Relaxed surfaces of LiCaAs (P4/nmm)

Miller indices refer to the conventional cell with roughly a = 4.2 Å, c = 7.0 Å. A slab's termination, or an adsorbate's site, needn't be the most stable one. Unless it was free, the lattice is the bulk crystal's, which may come from another functional.

A (001) slab (4 As, 4 Ca and 4 Li atoms), relaxed in r2SCAN:
12
Lattice="4.2429 0 0 0 4.2429 0 0 0 26.4973" pbc="T T F"
Ca 3.182 3.182 7.623
As 1.061 1.061 8.203
Li 3.182 1.061 9.826
Li 1.061 3.182 9.826
As 3.182 3.182 11.411
Ca 1.061 1.061 12.082
Ca 3.182 3.182 14.415
As 1.061 1.061 15.086
Li 3.182 1.061 16.671
Li 1.061 3.182 16.671
As 3.182 3.182 18.295
Ca 1.061 1.061 18.874

A (111) slab (10 As, 10 Ca and 10 Li atoms), relaxed in r2SCAN:
30
Lattice="6.0004 0 0 3.0002 7.525 0 0 0 27.495" pbc="T T F"
As 6 0.983 7.64
Ca 3 1.568 7.792
Li 4.286 6.391 8.212
Li 7.714 6.391 8.212
Ca 6 3.563 8.835
As 3 4.274 8.965
As 6 7.134 10.148
Ca 6 0.326 10.564
Li 4.474 5.145 10.986
Li 7.527 5.145 10.986
Ca 3 2.417 11.43
As 6 3.084 11.774
As 3 6.034 13.039
Ca 6 6.605 13.25
Li 4.482 3.936 13.747
Li 7.519 3.936 13.747
Ca 6 1.268 14.245
As 3 1.839 14.456
As 6 4.789 15.721
Ca 3 5.456 16.065
Li 1.526 2.728 16.509
Li 4.474 2.728 16.509
Ca 3 0.022 16.931
As 6 0.739 17.347
As 3 3.599 18.53
Ca 6 4.31 18.66
Li 1.714 1.482 19.283
Li 4.286 1.482 19.283
Ca 3 6.305 19.703
As 6 6.89 19.855
